Relaxed crystal structures

Li2Cr4Si4O13 (P-1), relaxed in r2SCAN+U:
{"group": "P-1", "cell": {"a": 7.214, "b": 7.833, "c": 10.146, "alpha": 66.49, "beta": 87.81, "gamma": 83.91}, "sites": [["Li", "2i", 0.186, 0.1111, 0.3798], ["Li", "2i", 0.2691, -0.0111, 0.9414], ["Cr", "2i", 0.0626, 0.6685, 0.8774], ["Cr", "2i", 0.0875, 0.6636, 0.5108], ["Cr", "2i", 0.4341, 0.3403, 0.127], ["Cr", "2i", 0.4448, 0.3152, 0.4829], ["Si", "2i", 0.0341, 0.6654, 0.1942], ["Si", "2i", 0.2725, 0.8995, 0.6697], ["Si", "2i", 0.2839, 0.9333, 0.2186], ["Si", "2i", 0.3902, 0.3332, 0.797], ["O", "2i", 0.0939, 0.7877, 0.6528], ["O", "2i", 0.0715, 0.5448, 0.3638], ["O", "2i", 0.1395, 0.857, 0.1371], ["O", "2i", 0.0919, 0.5479, 0.097], ["O", "2i", 0.1852, 0.2546, 0.8359], ["O", "2i", 0.2562, 0.1166, 0.5598], ["O", "2i", 0.247, 0.1557, 0.1609], ["O", "2i", 0.263, 0.845, 0.3896], ["O", "2i", 0.2452, 0.8551, 0.8401], ["O", "2i", 0.4313, 0.4329, 0.9027], ["O", "2i", 0.4098, 0.4515, 0.6263], ["O", "2i", 0.4846, 0.8721, 0.1582], ["O", "2i", 0.522, 0.2111, 0.3368]]}

Cr5O12 (Pbcn), relaxed in HSE06:
{"group": "Pbcn", "cell": {"a": 12.041, "b": 8.277, "c": 8.218}, "sites": [["Cr", "4c", 0, 0.1018, 0.25], ["Cr", "8d", 0.0863, 0.2519, 0.6098], ["Cr", "8d", 0.1719, 0.3906, 0.9715], ["O", "8d", 0.0682, 0.2177, 0.3767], ["O", "8d", 0.0792, 0.2786, 0.8529], ["O", "8d", 0.0797, 0.0156, 0.6457], ["O", "8d", 0.102, 0.4841, 0.5857], ["O", "8d", 0.2449, 0.4902, 0.8569], ["O", "8d", 0.2475, 0.2248, 0.5836]]}

Li3Cr4O8 (R-3m), relaxed in r2SCAN+U:
{"group": "R-3m", "cell": {"a": 5.794, "c": 14.407}, "sites": [["Li", "9d", 0.5, 0, 0.5], ["Cr", "3a", 0, 0, 0], ["Cr", "9e", 0.5, 0, 0], ["O", "6c", 0, 0, 0.2582], ["O", "18h", 0.1607, 0.8393, 0.0718]]}

Li3CrO4 (P212121), relaxed in r2SCAN+U:
{"group": "P2_12_12_1", "cell": {"a": 5.026, "b": 6.281, "c": 10.775}, "sites": [["Li", "4a", 0.1872, 0.2465, 0.4156], ["Li", "4a", 0.1926, 0.754, 0.4168], ["Li", "4a", 0.1973, 0.0034, 0.172], ["Cr", "4a", 0.1847, 0.4974, 0.6637], ["O", "4a", 0.1548, 0.9981, 0.8375], ["O", "4a", 0.1993, 0.2818, 0.0896], ["O", "4a", 0.2043, 0.4972, 0.3122], ["O", "4a", 0.2146, 0.7256, 0.0879]]}

Li2CrO4 (R-3), relaxed in r2SCAN+U:
{"group": "R-3", "cell": {"a": 13.948, "c": 9.311}, "sites": [["Li", "18f", 0.0165, 0.2086, 0.0853], ["Li", "18f", 0.0183, 0.2127, 0.4173], ["Cr", "18f", 0.0135, 0.2104, 0.7503], ["O", "18f", 0.0044, 0.3231, 0.7509], ["O", "18f", 0.0767, 0.2056, 0.8963], ["O", "18f", 0.0806, 0.2088, 0.6061], ["O", "18f", 0.1035, 0.216, 0.2515]]}
